Relaxed structures: amorphous SiO2/HfO2 with an oxide layer of 75% P and 25% B

Each slab has the added oxide between SiO2 below and HfO2 above. Learned potentials melted, quenched and relaxed it. DFT then relaxed only its middle, for up to 12 steps.

A slab (B2Hf24O114P6Si24), relaxed in r2SCAN:
170
Lattice="10.5 0 0 0 10.5 0 0 0 30" pbc="T T F"
O 3.506 0.895 5.188
O 6.03 0.002 5.315
O 0.724 1.404 5.338
O 8.492 1.073 5.416
O 3.828 8.836 5.627
Si 4.524 10.298 5.851
Si 2.151 1.126 6.071
Si 9.848 1.529 6.196
O 7.426 4.479 6.244
O 1.508 7.546 6.189
Si 7.138 0.727 6.261
O 4.62 3.964 6.3
O 1.972 4.996 6.397
O 9.909 5.659 6.479
O 9.697 3.078 6.602
Si 2.565 8.672 6.671
O 6.497 2.115 6.832
O 1.912 10.171 6.793
Si 6.124 3.7 6.903
Si 0.924 6.165 6.862
O 2.488 2.455 6.967
Si 3.104 3.962 6.968
Si 8.919 4.444 6.95
O 7.571 10.186 7.445
O 4.598 0.019 7.489
O 9.974 0.565 7.509
O 3.237 8.404 8.146
Si 8.942 10.105 8.327
O 6.092 4.233 8.447
O 3.309 4.565 8.433
O 0.801 6.593 8.432
O 8.658 4.427 8.569
O 9.435 8.549 8.561
Si 4.135 9.627 8.774
Si 0.117 7.779 9.41
O 5.447 8.992 9.495
O 3.451 0.137 9.805
O 8.327 10.474 9.774
Si 5.889 4.84 9.918
O 5.683 6.436 9.854
Si 3.089 4.095 9.952
O 2.529 2.581 10.115
Si 8.654 3.943 10.121
O 8.765 2.352 10.22
O 0.788 9.109 10.151
O 1.971 5.131 10.43
O 4.558 4.224 10.632
Si 5.738 7.861 10.607
O 7.239 4.459 10.734
O 10.386 6.859 10.734
Si 2.921 1.203 10.873
Si 8.488 0.983 11.019
O 9.941 4.395 10.981
Si 0.6 5.472 11.201
O 7.176 7.919 11.392
Si 0.563 9.924 11.562
O 1.729 0.511 11.671
O 4.554 8.044 11.716
O 9.737 0.31 11.792
O 4.002 1.603 12.009
O 7.282 1.21 12.076
O 1.191 5.469 12.706
O 0.595 8.844 12.794
Si 7.544 7.41 12.909
O 8.085 5.912 13.097
O 3.094 3.657 13.155
O 5.518 2.912 13.3
O 3.843 6.104 13.255
Si 4.565 7.559 13.266
P 4.045 2.391 13.378
Si 6.913 1.99 13.484
Si 2.574 5.163 13.496
O 8.744 8.393 13.451
O 6.123 7.474 13.708
O 8.039 3.077 13.84
P 10.175 8.616 14.058
O 3.78 8.541 14.245
O 0.21 7.164 14.48
O 3.651 1.634 14.555
O 6.592 0.954 14.656
Hf 8.182 4.829 14.733
O 2.047 5.466 15.029
O 10.157 4.86 15.142
O 10.255 9.604 15.111
P 0.629 5.986 15.437
B 3.525 8.724 15.581
O 6.477 4.441 15.887
O 7.925 6.59 15.86
O 7.144 8.936 15.965
O 4.348 9.659 16.232
O 2.567 8.117 16.262
Hf 6.491 0.247 16.488
P 7.295 7.641 16.765
O 0.651 6.4 16.871
O 8.26 0.817 16.976
O 8.502 3.678 17.064
P 6.999 4.033 17.252
O 5.901 7.297 17.34
O 4.61 1.053 17.406
B 3.993 10.359 17.387
O 6.277 2.755 17.716
O 8.237 7.831 17.963
Hf 1.674 7.814 18.061
Hf 9.046 1.999 18.224
O 2.534 2.386 18.179
O 0.369 1.141 18.289
O 6.908 5.03 18.389
O 0.287 9.055 18.4
O 3.375 9.715 18.443
O 3.838 4.539 18.64
O 6.288 9.781 18.551
Hf 4.516 2.702 18.788
P 1.286 2.144 19.004
Hf 5.07 8.119 19.048
O 0.264 3.351 19.102
O 3.272 7.177 19.195
O 0.511 6.706 19.454
Hf 9.425 8.151 19.499
O 7.931 1.549 19.715
O 4.898 1.326 20.179
Hf 6.745 0.14 20.346
Hf 3.634 5.455 20.313
O 5.544 6.648 20.267
O 1.788 1.6 20.35
Hf 10.406 5.053 20.394
Hf 7.056 5.259 20.424
O 8.672 6.454 20.377
Hf 3.134 0.004 20.482
O 5.213 4.062 20.743
O 8.362 9.329 20.709
O 8.652 3.994 20.815
O 1.811 4.542 20.819
O 5.007 9.292 20.787
O 1.848 9.173 20.864
O 3.413 0.012 22.49
O 6.917 0.013 22.492
O 10.418 0.014 22.486
O 3.404 5.264 22.483
O 6.909 5.263 22.479
O 10.419 5.263 22.483
O 3.416 2.736 22.683
O 6.92 2.738 22.68
O 10.419 2.737 22.685
O 3.412 7.988 22.684
O 6.914 7.987 22.675
O 10.412 7.989 22.678
Hf 1.667 3.854 22.971
Hf 5.166 3.853 22.965
Hf 8.67 3.852 22.967
Hf 1.662 9.105 22.971
Hf 5.164 9.105 22.974
Hf 8.665 9.105 22.97
Hf 3.418 1.268 24.074
Hf 6.919 1.27 24.074
Hf 10.418 1.266 24.074
Hf 3.41 6.515 24.068
Hf 6.911 6.517 24.063
Hf 10.412 6.519 24.068
O 1.663 5.225 24.445
O 5.16 5.224 24.433
O 8.663 5.227 24.434
O 1.665 10.474 24.446
O 5.167 10.475 24.447
O 8.672 10.474 24.444
O 1.669 2.417 24.501
O 5.17 2.417 24.494
O 8.668 2.417 24.501
O 1.659 7.667 24.498
O 5.164 7.664 24.496
O 8.66 7.667 24.495

A slab (B2Hf24O114P6Si24), relaxed in r2SCAN:
170
Lattice="10.5 0 0 0 10.5 0 0 0 30" pbc="T T F"
O 3.889 1.062 5.335
O 4.682 3.587 5.25
O 5.248 6.187 5.328
O 7.399 4.626 5.363
O 4.439 8.883 5.425
O 2.062 2.992 5.687
Si 5.783 4.693 5.746
O 0.279 1.008 5.767
O 9.86 3.636 5.939
Si 3.622 2.554 5.974
O 8.658 9.953 6.023
O 9.553 6.292 6.097
Si 5.192 7.603 6.123
Si 4.602 10.347 6.132
O 6.201 0.14 6.3
Si 0.587 2.57 6.259
Si 8.778 4.847 6.263
O 6.732 8.081 6.4
O 0.325 8.695 6.534
Si 10.162 10.208 6.565
Si 7.301 9.563 6.802
Si 10.303 7.266 7.188
O 5.727 4.439 7.338
O 4.367 7.405 7.493
O 3.867 2.398 7.593
O 4.069 10.345 7.677
O 8.222 4.952 7.81
O 1.017 6.368 7.804
O 0.714 2.523 7.875
O 10.142 0.188 8.119
O 9.318 7.638 8.432
O 7.586 9.566 8.405
Si 6.739 4.906 8.496
Si 4.22 1.172 8.619
Si 10.347 1.604 8.886
Si 4.479 6.776 8.966
O 3.239 5.72 9.109
O 5.987 6.199 9.095
O 8.959 2.359 9.228
Si 1.64 5.97 9.247
O 5.687 1.35 9.322
Si 8.499 8.644 9.391
O 6.85 3.893 9.714
O 3.21 0.978 9.866
O 0.936 4.673 9.952
O 4.305 7.862 10.141
O 1.351 7.229 10.244
O 0.62 1.339 10.252
Si 8.135 3.187 10.354
O 9.489 9.47 10.399
O 7.537 7.87 10.46
Si 6.158 1.186 10.883
O 9.045 4.33 11.062
O 6.554 10.158 11.132
O 7.43 2.09 11.326
Si 0.143 4.488 11.376
Si 3.469 0.73 11.453
Si 4.12 8.162 11.718
Si 6.971 8.725 11.729
Si 0.712 1.548 11.844
O 4.857 1.496 11.82
O 3.614 9.684 11.835
Si 1.321 7.182 11.87
Si 9.726 9.454 12.01
O 0.451 3.103 12.143
O 2.231 1.274 12.318
O 0.573 5.779 12.274
O 2.882 7.294 12.361
O 5.63 8.072 12.387
O 0.411 8.414 12.411
O 10.194 0.443 12.498
O 8.291 8.998 12.698
O 4.94 5.273 12.779
O 5.767 3.141 13.869
P 5.335 4.749 14.064
O 6.691 0.879 14.622
P 5.839 2.052 14.948
O 0.591 3.532 14.89
O 6.502 5.278 14.872
O 9.065 1.927 15.116
O 4.157 4.635 15.139
O 4.291 1.637 15.16
P 9.902 3.142 15.633
O 4.566 8.332 15.726
O 8.806 4.252 15.788
O 10.489 10.264 16.029
Hf 8.304 0.371 16.109
O 2.07 1.217 16.14
O 8.07 8.892 16.084
O 2.333 9.254 16.159
O 6.238 2.728 16.295
O 0.325 6.99 16.413
P 3.457 1.823 16.498
B 4.117 4.373 16.478
B 3.491 8.349 16.617
P 1.374 10.325 16.586
O 3.222 3.313 16.771
Hf 7.182 4.792 16.756
O 2.854 7.014 16.792
O 6.976 6.832 16.941
Hf 6.043 8.633 16.968
O 6.456 0.145 17.099
O 10.233 2.684 17.113
Hf 8.993 7.407 17.169
P 1.472 6.775 17.419
O 4.897 4.874 17.477
O 4.174 1.168 17.623
O 1.419 5.346 17.945
O 4.072 8.832 17.91
O 8.716 5.585 18.023
O 1.27 10.493 18.126
O 8.577 0.763 18.177
Hf 6.158 1.755 18.432
O 7.235 3.499 18.472
O 1.223 7.771 18.558
Hf 0.018 1.75 18.803
O 9.145 8.42 18.792
O 6.447 8.72 19.12
O 1.696 2.683 19.212
O 4.879 2.768 19.529
Hf 4.83 4.64 19.659
Hf 8.19 9.854 19.68
Hf 1.215 4.471 19.776
Hf 8.418 4.677 19.771
Hf 4.566 9.278 19.84
O 9.763 3.197 19.897
Hf 1.578 9.279 19.889
O 6.51 0.597 20.118
O 3.058 0.14 20.181
O 10.141 0.184 20.239
O 3.044 5.303 20.218
O 6.545 5.532 20.247
O 10.098 5.717 20.314
O 3.123 8.104 20.348
O 1.3 4.421 21.9
O 4.799 4.421 21.899
O 8.294 4.423 21.902
O 1.31 9.671 21.896
O 4.811 9.671 21.901
O 8.305 9.673 21.897
O 1.303 1.7 22.09
O 4.804 1.699 22.097
O 8.303 1.703 22.093
O 1.304 6.95 22.094
O 4.806 6.95 22.096
O 8.305 6.95 22.095
Hf 3.053 0.586 22.38
Hf 6.554 0.586 22.383
Hf 10.053 0.588 22.375
Hf 3.054 5.837 22.381
Hf 6.553 5.835 22.384
Hf 10.053 5.837 22.383
Hf 1.3 3.172 23.483
Hf 4.8 3.174 23.485
Hf 8.3 3.173 23.487
Hf 1.307 8.424 23.482
Hf 4.808 8.424 23.486
Hf 8.307 8.424 23.483
O 10.056 9.719 23.849
O 3.048 2.029 23.905
O 6.552 2.026 23.911
O 10.052 2.025 23.907
O 3.049 4.471 23.857
O 6.543 4.468 23.86
O 10.046 4.468 23.856
O 3.055 7.28 23.905
O 6.558 7.276 23.911
O 10.057 7.277 23.91
O 3.058 9.722 23.857
O 6.559 9.72 23.859

A slab (B2Hf24O114P6Si24), relaxed in r2SCAN:
170
Lattice="10.5 0 0 0 10.5 0 0 0 30" pbc="T T F"
O 6.951 3.549 5.286
O 6.337 0.711 5.356
O 8.089 6.135 5.612
O 4.456 2.57 5.657
O 9.718 8.455 5.669
Si 6.037 2.273 5.797
O 7.079 8.586 5.838
O 1.895 8.942 5.82
O 0.237 0.528 5.963
Si 8.378 7.651 6.204
O 2.039 2.406 6.293
Si 7.242 4.876 6.258
O 3.613 6.975 6.348
Si 0.393 9.435 6.262
O 4.548 9.423 6.327
Si 6.135 9.835 6.277
O 5.799 5.492 6.652
Si 3.227 8.515 6.675
O 9.952 2.892 6.784
Si 0.662 1.818 6.869
Si 3.451 2.865 6.912
O 3.433 4.455 7.194
Si 4.321 5.8 7.218
O 6.229 2.314 7.395
O 8.01 4.345 7.603
O 8.595 7.397 7.791
O 6.647 10.227 7.775
O 0.296 9.447 7.875
Si 8.977 3.139 8.067
O 2.76 8.645 8.249
O 3.767 2.085 8.33
Si 6.831 1.205 8.396
O 0.946 1.65 8.48
O 8.358 1.677 8.498
O 4.397 6.359 8.714
Si 1.286 8.733 8.937
O 0.512 7.299 9.113
Si 9.346 7.392 9.222
O 9.816 3.493 9.401
O 5.949 1.248 9.729
Si 0.685 2.676 9.738
Si 4.422 1.802 9.79
O 1.717 3.922 9.968
O 8.861 8.757 9.976
O 8.929 6.17 10.232
Si 4.338 6.633 10.289
O 1.246 9.59 10.284
O 4.522 3.185 10.562
O 2.73 6.471 10.578
O 3.595 0.754 10.7
O 5.059 7.996 10.767
O 0.663 1.679 11.007
Si 1.907 5.136 11.06
O 5.153 5.533 11.161
Si 0.763 0.114 11.452
Si 8.779 8.971 11.592
O 0.518 5.544 11.736
Si 4.454 4.226 11.762
Si 9.524 6.145 11.761
O 7.209 9.074 12.025
O 9.765 10.216 11.972
O 2.913 4.509 12.161
Si 5.678 8.5 12.208
Si 3.543 0.305 12.271
O 9.509 7.686 12.266
O 1.974 10.469 12.544
O 4.647 9.687 12.607
O 8.644 5.306 12.826
O 5.166 3.683 13.107
O 3.988 1.538 13.218
O 5.686 7.331 13.339
P 4.362 2.763 14.099
P 8.564 5.391 14.425
O 3.095 3.366 14.588
O 9.213 3.904 14.71
Si 5.052 6.931 14.808
O 3.737 7.936 14.771
O 7.168 5.38 14.873
O 9.514 6.48 14.907
O 5.416 2.362 15.109
B 2.472 7.792 15.212
O 4.369 5.575 15.32
O 1.736 6.662 15.487
O 1.845 8.951 15.616
O 9.963 1.709 15.728
O 9.672 9.785 15.85
B 9.13 0.526 15.9
P 9.882 3.254 15.982
O 6.075 7.546 15.953
O 7.802 0.729 16.08
O 0.747 3.877 16.107
Hf 2.683 4.827 16.168
Hf 10.48 8.008 16.253
O 4.688 10.431 16.643
Hf 6.015 1.259 16.655
O 3.469 3.116 17.064
O 8.945 3.514 17.166
Hf 2.997 9.504 17.342
O 2.345 0.88 17.352
P 5.887 7.604 17.496
O 9.374 6.897 17.57
O 4.452 8.075 17.756
O 0.918 8.61 17.938
P 2.761 2.187 18.034
O 2.653 5.538 18.014
O 7.016 8.503 18.01
O 5.987 6.22 18.166
O 6.487 2.139 18.4
O 1.421 2.743 18.525
Hf 7.904 3.532 18.94
P 9.433 6.485 19.047
O 3.739 1.993 19.19
O 0.195 5.689 19.298
O 2.772 9.464 19.34
O 8.219 5.553 19.358
O 5.582 10.049 19.433
O 9.402 10.155 19.426
Hf 7.661 9.368 19.816
Hf 2.169 5.802 19.896
Hf 0.652 9.215 19.921
O 9.247 2.731 19.958
O 9.348 7.728 19.953
Hf 5.9 5.939 20.224
Hf 5.408 1.555 20.33
Hf 0.622 2.374 20.337
O 4.099 6.698 20.27
O 6.436 3.918 20.433
Hf 4.285 9.136 20.584
O 1.246 0.539 20.703
O 6.74 7.659 20.737
O 1.818 3.993 20.793
O 1.619 7.561 20.757
O 7.167 0.593 20.855
O 4.114 0.453 21.275
O 0.366 2.239 22.413
O 5.615 2.24 22.42
O 0.366 5.74 22.414
O 5.615 5.739 22.42
O 0.367 9.239 22.415
O 5.616 9.239 22.419
O 2.893 2.234 22.615
O 8.141 2.235 22.615
O 2.893 5.735 22.613
O 8.142 5.735 22.614
O 2.894 9.235 22.611
O 8.144 9.234 22.615
Hf 1.781 0.484 22.899
Hf 7.03 0.483 22.904
Hf 1.781 3.985 22.898
Hf 7.029 3.985 22.904
Hf 1.781 7.484 22.897
Hf 7.03 7.485 22.904
Hf 4.366 2.233 24.004
Hf 9.618 2.234 23.999
Hf 4.365 5.734 24.004
Hf 9.617 5.734 24
Hf 4.366 9.233 24.003
Hf 9.618 9.233 24.001
O 0.413 0.488 24.371
O 3.221 0.484 24.426
O 5.662 0.486 24.376
O 8.473 0.484 24.427
O 0.413 3.986 24.37
O 3.221 3.985 24.426
O 5.662 3.986 24.378
O 8.473 3.985 24.426
O 0.414 7.487 24.372
O 3.22 7.484 24.425
O 5.661 7.487 24.378
O 8.473 7.484 24.428

A slab (B2Hf24O114P6Si24), relaxed in r2SCAN:
170
Lattice="10.5 0 0 0 10.5 0 0 0 30" pbc="T T F"
O 7.549 8.555 5.397
O 10.416 8.448 5.534
O 9.002 6.321 5.579
O 5.518 10.246 5.742
O 6.22 2.295 5.929
Si 8.935 7.883 5.939
O 3.552 1.296 6.039
O 8.865 1.651 6.122
O 2.024 6.709 6.191
O 2.268 9.375 6.151
O 0.997 1.225 6.267
O 0.493 4.634 6.337
Si 5.123 1.172 6.419
O 8.237 4.099 6.389
Si 1.264 8.144 6.438
Si 6.49 9.203 6.476
Si 7.66 2.62 6.641
Si 9.44 5.14 6.607
Si 2.34 0.419 6.673
Si 10.136 1.412 7.092
Si 1.809 5.321 7.058
O 5.609 8.139 7.332
O 3.163 4.462 7.36
O 8.773 8.165 7.547
O 7.305 10.165 7.525
O 9.89 0.076 7.971
O 0.75 8.021 7.987
O 5.156 1.197 8.057
O 10.246 2.674 8.121
O 9.471 5.821 8.085
O 7.465 2.416 8.245
Si 8.641 9.618 8.249
O 2.434 0.303 8.283
O 1.423 5.681 8.611
O 5.323 3.706 8.757
Si 4.047 4.688 8.752
O 4.529 6.225 8.763
Si 0.167 6.698 8.783
Si 5.025 7.752 8.808
Si 6.013 2.256 8.954
O 3.753 8.69 9.224
Si 2.802 9.946 9.648
Si 10.07 3.095 9.688
O 6.216 8.014 9.776
O 8.489 9.266 9.829
O 3.526 4.553 10.316
O 10.429 7.114 10.293
O 6.205 1.574 10.386
O 8.599 3.324 10.352
O 0.237 1.83 10.489
O 0.108 4.431 10.478
O 1.432 9.607 10.495
Si 7.341 8.55 10.747
O 3.694 0.181 10.862
O 5.702 5.881 11.359
Si 6.988 0.826 11.568
O 8.539 0.954 11.642
Si 4.518 4.824 11.566
O 7.706 7.216 11.592
O 6.71 9.745 11.626
Si 9.276 4.351 11.652
B 7.062 5.978 11.664
Si 9.943 1.675 11.902
Si 0.181 6.895 11.87
O 5.038 3.335 12.015
O 7.687 4.841 11.976
Si 0.943 9.69 12.073
O 1.755 6.499 12.28
O 9.856 5.708 12.496
O 0.036 8.408 12.453
Si 3.64 10.452 12.467
O 0.266 0.529 12.668
O 9.733 3.083 12.673
O 3.77 5.328 12.91
O 2.307 9.729 12.939
O 6.374 1.49 12.955
O 4.713 9.438 13.14
O 3.899 1.447 13.163
P 5.148 2.381 13.21
P 2.409 5.783 13.482
O 1.685 4.491 13.911
O 5.301 3.118 14.496
O 5.486 7.546 14.531
O 2.662 6.705 14.634
P 4.931 8.955 14.614
O 5.866 10.138 15.073
O 3.734 8.896 15.537
Hf 1.663 3.617 15.736
O 8.354 8.137 15.819
O 3.132 2.4 16.005
B 6.404 0.386 16.086
O 10.046 10.037 16.073
O 0.425 1.922 16.231
O 8.38 4.967 16.242
Hf 4.112 6.835 16.246
O 7.725 0.103 16.403
O 3.183 4.864 16.408
Hf 4.696 3.469 16.497
O 5.667 5.456 16.525
P 8.694 9.389 16.594
O 0.395 4.861 16.721
O 5.821 1.406 16.764
P 0.346 0.613 16.996
Hf 7.299 6.656 16.971
O 5.809 8.045 16.957
O 1.717 10.457 17.209
P 9.483 4.848 17.299
O 9.22 6.176 18.11
O 8.742 9.078 18.059
O 9.341 3.633 18.189
O 3.712 7.241 18.225
O 10.153 0.654 18.343
O 4.607 3.015 18.463
O 4.259 10.209 18.631
Hf 5.718 1.25 18.946
O 6.965 7.076 18.949
Hf 5.482 8.484 18.879
Hf 2.353 10.34 19.109
O 7.519 1.825 19.368
O 6.72 9.96 19.504
O 2.041 1.717 19.632
O 1.779 8.624 19.871
Hf 8.751 10.307 19.898
Hf 3.327 3.068 20.109
Hf 8.705 3.288 20.12
O 3.133 5.034 20.119
Hf 2.938 7.03 20.12
O 7.412 4.792 20.184
Hf 8.551 6.451 20.156
O 9.342 8.467 20.546
O 4.727 1.682 20.625
O 9.926 5.006 20.605
O 4.558 8.08 20.599
O 9.68 1.458 20.681
O 3.286 3.221 22.249
O 8.539 3.224 22.239
O 3.288 6.718 22.248
O 8.539 6.716 22.239
O 3.292 10.217 22.247
O 8.542 10.216 22.239
O 0.566 3.212 22.441
O 5.813 3.216 22.444
O 0.566 6.712 22.443
O 5.815 6.715 22.445
O 0.569 10.213 22.438
O 5.816 10.215 22.44
Hf 4.704 1.465 22.733
Hf 9.956 1.462 22.723
Hf 4.701 4.966 22.734
Hf 9.953 4.963 22.726
Hf 4.704 8.466 22.732
Hf 9.956 8.461 22.724
Hf 2.037 3.211 23.833
Hf 7.291 3.216 23.826
Hf 2.038 6.711 23.833
Hf 7.292 6.714 23.828
Hf 2.039 10.211 23.83
Hf 7.293 10.214 23.825
O 3.334 1.465 24.204
O 8.586 1.467 24.193
O 3.332 4.966 24.207
O 8.585 4.968 24.2
O 3.334 8.464 24.204
O 8.586 8.464 24.195
O 0.892 1.46 24.254
O 6.147 1.464 24.254
O 0.891 4.96 24.256
O 6.144 4.965 24.257
O 0.892 8.463 24.255
O 6.146 8.467 24.255

A slab (B2Hf24O114P6Si24), relaxed in r2SCAN:
170
Lattice="10.5 0 0 0 10.5 0 0 0 30" pbc="T T F"
O 5.884 4.93 5.267
O 6.747 2.186 5.353
O 7.482 9.965 5.419
O 4.007 6.961 5.551
O 6.456 7.503 5.565
O 4.28 2.982 5.716
O 2.395 1.121 5.835
O 2.08 8.963 5.759
Si 5.82 3.424 5.923
O 1.711 3.65 5.919
O 1.597 6.34 5.888
Si 5.43 6.338 5.994
Si 7.099 0.85 6.219
Si 2.645 7.499 6.241
Si 7.484 8.54 6.231
O 9.919 5.189 6.338
O 8.898 7.745 6.277
Si 2.865 2.581 6.356
Si 1.023 4.974 6.53
Si 1.762 10.338 6.59
O 0.201 0.15 6.919
O 5.765 0.5 7.119
O 8.332 1.097 7.239
Si 9.241 6.435 7.168
O 6.34 3.605 7.463
O 5.428 6.012 7.609
O 2.886 7.628 7.845
O 7.07 8.876 7.779
O 7.943 5.783 7.859
Si 9.657 0.679 8.049
O 3.097 2.569 7.955
O 2.472 10.2 8.033
O 1.308 4.886 8.132
Si 6.574 5.019 8.246
O 10.321 6.966 8.289
Si 6.027 9.979 8.369
O 10.076 2.051 8.844
Si 3.154 8.936 8.767
O 4.735 9.194 8.897
Si 0.573 5.845 9.205
O 9.505 10.05 9.24
Si 3.107 2.567 9.541
O 6.637 0.332 9.584
O 6.56 4.726 9.82
O 9.826 5.176 9.984
O 3.644 1.143 10.147
O 1.654 2.92 10.143
O 3.999 3.726 10.232
O 2.463 8.742 10.181
Si 0.205 2.292 10.33
O 1.668 6.203 10.322
Si 9.751 10.176 10.862
Si 6.879 0.816 11.097
O 0.317 0.872 11.055
O 7.048 2.432 11.151
Si 6.797 4.051 11.283
O 9.919 3.133 11.446
O 8.279 0.036 11.543
Si 9.628 4.715 11.523
O 0.208 9.027 11.548
Si 3.893 0.849 11.74
Si 1.875 8.944 11.663
Si 3.977 3.845 11.87
O 8.074 4.827 11.926
Si 1.737 6.038 11.94
O 5.499 0.426 11.961
O 5.492 4.298 12.221
O 2.825 10.193 12.226
O 2.878 4.945 12.355
O 0.253 5.504 12.416
O 3.675 2.322 12.451
O 2.102 7.537 12.484
O 7.685 4.896 14.809
O 1.595 9.566 14.825
O 4.054 10.205 14.821
O 7.348 1.481 14.879
O 7.266 8.961 15.066
Hf 5.98 0.027 15.444
O 3.595 3.322 15.426
O 8.856 7.075 15.469
O 1.411 1.999 15.629
P 2.908 9.506 15.557
O 3.503 8.036 15.822
O 9.628 9.392 15.754
P 8.433 5.56 15.859
O 9.893 4.935 16.035
P 8.418 8.493 15.975
O 9.51 1.663 16.179
P 2.268 3.068 16.234
Hf 0.468 0.252 16.335
P 7.998 1.689 16.261
O 5.184 1.645 16.354
B 4.191 2.454 16.433
O 1.53 4.337 16.616
O 5.436 6.666 16.844
O 2.527 10.103 16.947
O 7.475 0.381 16.982
P 4.581 7.879 17.024
O 5.354 9.239 17.017
O 7.543 2.873 17.088
B 0.202 4.664 17.076
O 7.888 5.661 17.271
O 3.139 2.459 17.414
O 8.05 8.423 17.438
O 0.888 7.85 18.123
O 0.411 0.353 18.34
O 3.739 7.776 18.276
O 0.015 4.77 18.405
O 5.459 4.236 18.662
Hf 6.512 5.958 18.705
Hf 6.994 9.723 18.808
O 5.994 1.035 18.963
Hf 6.934 2.846 19.088
Hf 1.752 9.342 19.076
O 2.897 5.082 19.244
O 6.244 7.885 19.21
Hf 1.448 6.343 19.271
O 8.784 2.429 19.616
O 3.556 9.953 19.678
O 7.808 4.798 19.784
O 8.465 10.173 19.9
Hf 9.999 0.851 20.275
O 3.296 2.456 20.327
O 2.449 7.714 20.303
Hf 4.547 0.984 20.424
Hf 4.202 4.207 20.354
Hf 9.691 4.219 20.36
Hf 4.485 8.048 20.37
O 5.292 6.095 20.661
O 0.312 5.87 20.795
O 0.753 9.849 20.756
O 0.394 2.662 20.864
O 5.843 2.732 20.856
O 5.726 9.665 20.864
O 4.477 0.888 22.49
O 9.726 0.89 22.488
O 4.473 4.377 22.492
O 9.722 4.378 22.498
O 4.475 7.878 22.485
O 9.724 7.877 22.487
O 1.75 0.881 22.679
O 7 0.884 22.686
O 1.747 4.377 22.692
O 6.998 4.381 22.695
O 1.746 7.874 22.676
O 6.998 7.882 22.683
Hf 0.631 2.628 22.978
Hf 5.882 2.632 22.98
Hf 0.63 6.125 22.977
Hf 5.882 6.13 22.974
Hf 0.635 9.628 22.965
Hf 5.885 9.632 22.973
Hf 3.216 0.877 24.069
Hf 8.47 0.882 24.073
Hf 3.218 4.376 24.075
Hf 8.466 4.38 24.081
Hf 3.215 7.875 24.064
Hf 8.466 7.881 24.07
O 4.506 2.63 24.449
O 4.506 6.129 24.441
O 9.757 6.133 24.449
O 4.506 9.629 24.437
O 9.758 9.632 24.432
O 2.067 2.623 24.504
O 7.319 2.63 24.508
O 9.758 2.627 24.451
O 2.068 6.131 24.5
O 7.317 6.136 24.503
O 2.068 9.626 24.49
O 7.319 9.631 24.501
